Relaxed structures from a DFT study of one Ar atom on free-standing pristine hexagonal bilayer SiO2

They can include metastable forms, forms that only their symmetry keeps from distorting, and reference structures, such as a clean host or a free molecule. Many lattices were held, and may come from another functional. Learned potentials proposed many of the starting structures, and made any amorphous part.

A sheet (1 Ar, 56 O and 28 Si atoms), relaxed in r2SCAN+rVV10:
85
Lattice="13.1536 4.5565 0 -10.5229 9.1131 0 0 0 18" pbc="T T F"
O -1.33 2.304 5.708
O 1.301 2.252 5.708
O 3.932 2.304 5.708
O -5.231 4.557 5.708
O 0.031 4.556 5.709
O 5.291 4.557 5.709
O 10.553 4.557 5.708
O -6.591 6.809 5.708
O -1.33 6.809 5.709
O 3.932 6.81 5.709
O 9.194 6.809 5.709
O -3.96 6.861 5.708
O 1.301 6.861 5.709
O 6.563 6.861 5.708
O -7.862 9.113 5.707
O -2.6 9.113 5.708
O 2.661 9.113 5.709
O -3.96 11.366 5.708
O -1.329 11.417 5.709
O 1.301 11.366 5.708
O 3.932 11.417 5.708
Si 2.631 1.519 6.244
Si 0.001 3.037 6.244
Si 5.262 3.038 6.244
Si -5.261 6.075 6.243
Si 0.001 6.075 6.244
Si 5.262 6.076 6.244
Si 10.524 6.075 6.244
Si -7.891 7.594 6.243
Si -2.63 7.594 6.244
Si 2.631 7.595 6.244
Si 7.893 7.595 6.244
Si -2.63 10.632 6.244
Si 2.631 10.632 6.244
Si 0.001 12.151 6.244
O 2.631 1.519 7.856
O 0 3.037 7.857
O 5.263 3.038 7.856
O -5.26 6.075 7.856
O 0.001 6.074 7.857
O 5.262 6.076 7.857
O 10.524 6.074 7.857
O -7.891 7.595 7.856
O -2.63 7.595 7.856
O 2.631 7.595 7.857
O 7.892 7.595 7.856
O -2.631 10.632 7.856
O 2.632 10.633 7.857
O 0.001 12.152 7.857
Si 2.631 1.519 9.469
Si 0 3.037 9.47
Si 5.262 3.038 9.469
Si -5.26 6.075 9.469
Si 0.001 6.075 9.47
Si 5.262 6.076 9.469
Si 10.523 6.074 9.47
Si -7.891 7.595 9.468
Si -2.63 7.594 9.469
Si 2.631 7.595 9.469
Si 7.893 7.595 9.469
Si -2.63 10.632 9.469
Si 2.632 10.633 9.469
Si 0.001 12.151 9.469
O -1.31 2.269 10.006
O 1.321 2.287 10.004
O 3.952 2.271 10.005
O 6.583 2.288 10.005
O -0.01 4.556 10.006
O 5.252 4.557 10.005
O 10.513 4.556 10.006
O -6.57 6.844 10.004
O -3.94 6.825 10.005
O -1.309 6.844 10.005
O 1.322 6.825 10.005
O 3.952 6.845 10.005
O 6.582 6.826 10.005
O 9.213 6.843 10.004
O -7.9 9.113 10.004
O -2.641 9.113 10.005
O 2.621 9.114 10.005
O 7.883 9.113 10.005
O -1.309 11.381 10.004
O 1.322 11.401 10.005
O 3.953 11.383 10.004
Ar -10.492 9.107 12.293

A sheet (1 Ar, 56 O and 28 Si atoms), relaxed in r2SCAN+rVV10:
85
Lattice="13.1536 4.5565 0 -10.5229 9.1131 0 0 0 18" pbc="T T F"
O 3.945 2.291 6.833
O 0.002 4.562 6.833
O -6.573 6.83 6.833
O 9.197 6.828 6.833
O 2.642 9.107 6.833
O -1.321 11.391 6.833
O -1.322 2.285 6.868
O 1.31 2.275 6.869
O -5.255 4.557 6.856
O 5.276 4.557 6.851
O 10.528 4.554 6.869
O -3.946 6.836 6.851
O -1.317 6.835 6.851
O 1.311 6.841 6.856
O 3.94 6.822 6.851
O 6.569 6.847 6.851
O -7.883 9.116 6.868
O -2.63 9.112 6.852
O -3.949 11.385 6.856
O 1.313 11.382 6.868
O 3.946 11.398 6.869
Si 2.641 1.528 7.389
Si 5.261 3.039 7.386
Si -0.003 3.051 7.389
Si -5.261 6.076 7.386
Si -0.002 6.076 7.386
Si 5.262 6.075 7.387
Si 10.51 6.079 7.388
Si -7.879 7.591 7.389
Si -2.631 7.594 7.387
Si 2.632 7.593 7.386
Si 7.891 7.594 7.386
Si -2.63 10.63 7.386
Si 2.634 10.619 7.388
Si -0.01 12.141 7.389
Ar 0 0 8.997
O 2.677 1.55 9
O 5.253 3.037 9
O -0.004 3.093 9
O -5.267 6.082 9
O -0.003 6.067 9
O 5.262 6.075 8.999
O 10.473 6.1 9
O -7.843 7.57 9
O -2.631 7.594 8.999
O 2.634 7.602 9
O 7.897 7.588 9
O -2.622 10.634 9
O 2.634 10.577 9
O -0.045 12.12 9
Si 2.64 1.529 10.612
Si 5.262 3.039 10.613
Si -0.003 3.051 10.612
Si -5.261 6.077 10.613
Si -0.002 6.076 10.613
Si 5.262 6.075 10.611
Si 10.51 6.079 10.612
Si -7.88 7.59 10.612
Si -2.631 7.594 10.611
Si 2.632 7.593 10.613
Si 7.891 7.594 10.613
Si -2.63 10.631 10.613
Si 2.634 10.618 10.612
Si -0.01 12.142 10.612
O -1.33 2.298 11.132
O 1.303 2.262 11.132
O -5.237 4.557 11.144
O 5.294 4.558 11.147
O 10.543 4.554 11.132
O -1.326 6.819 11.147
O 3.931 6.806 11.147
O -3.955 6.852 11.147
O 1.303 6.856 11.144
O 6.56 6.863 11.147
O -7.868 9.116 11.132
O -2.611 9.112 11.147
O -3.958 11.369 11.144
O 1.306 11.369 11.132
O 3.938 11.41 11.132
O 3.937 2.306 11.167
O 0.019 4.562 11.167
O -6.582 6.816 11.167
O 9.188 6.814 11.167
O 2.659 9.107 11.166
O -1.33 11.405 11.167

A sheet (1 Ar, 56 O and 28 Si atoms), relaxed in r2SCAN+rVV10:
85
Lattice="13.1536 4.5565 0 -10.5229 9.1131 0 0 0 18" pbc="T T F"
Ar 0.016 0.022 5.699
O -1.322 2.289 8.004
O 1.31 2.269 8.005
O 3.94 2.29 8.004
O -5.249 4.557 8.004
O 0.011 4.557 8.004
O 5.275 4.557 8.004
O 10.535 4.556 8.003
O -6.583 6.824 8.004
O -3.952 6.846 8.004
O -1.321 6.825 8.004
O 1.309 6.845 8.004
O 3.94 6.824 8.004
O 6.57 6.847 8.004
O 9.201 6.824 8.003
O -7.879 9.114 8.005
O -2.619 9.113 8.004
O 2.643 9.112 8.005
O -3.952 11.381 8.004
O -1.321 11.401 8.004
O 1.31 11.38 8.003
O 3.941 11.401 8.004
Si 2.63 1.52 8.54
Si -0.001 3.038 8.54
Si 5.261 3.038 8.54
Si -5.261 6.076 8.54
Si 0 6.075 8.54
Si 5.262 6.076 8.54
Si 10.523 6.075 8.539
Si -7.892 7.595 8.54
Si -2.631 7.594 8.54
Si 2.631 7.594 8.54
Si 7.893 7.595 8.54
Si -2.631 10.632 8.54
Si 2.631 10.632 8.539
Si 0.001 12.15 8.539
O 2.63 1.519 10.153
O 0 3.038 10.152
O 5.262 3.038 10.152
O -5.261 6.076 10.152
O 0 6.076 10.152
O 5.262 6.076 10.152
O 10.523 6.075 10.152
O -7.893 7.595 10.152
O -2.631 7.595 10.152
O 2.63 7.594 10.153
O 7.893 7.595 10.152
O -2.631 10.632 10.152
O 2.631 10.633 10.152
O 0.001 12.151 10.152
Si 2.631 1.519 11.765
Si 0 3.038 11.765
Si 5.261 3.038 11.765
Si -5.261 6.076 11.765
Si 0 6.076 11.765
Si 5.262 6.076 11.765
Si 10.523 6.076 11.765
Si -7.892 7.595 11.765
Si -2.631 7.595 11.765
Si 2.631 7.594 11.765
Si 7.893 7.595 11.765
Si -2.631 10.632 11.765
Si 2.631 10.632 11.765
Si 0 12.151 11.764
O -1.297 2.247 12.3
O 3.964 2.247 12.3
O 1.334 2.31 12.301
O 6.595 2.31 12.301
O -0.037 4.557 12.3
O 5.225 4.557 12.3
O 10.487 4.557 12.3
O -3.928 6.804 12.301
O 1.333 6.803 12.301
O 6.595 6.804 12.3
O -6.559 6.867 12.3
O -1.297 6.867 12.301
O 3.964 6.867 12.301
O 9.226 6.867 12.3
O -7.929 9.113 12.301
O -2.667 9.114 12.3
O 2.594 9.114 12.3
O 7.856 9.113 12.3
O -1.297 11.36 12.3
O 1.334 11.423 12.3
O 3.964 11.36 12.301
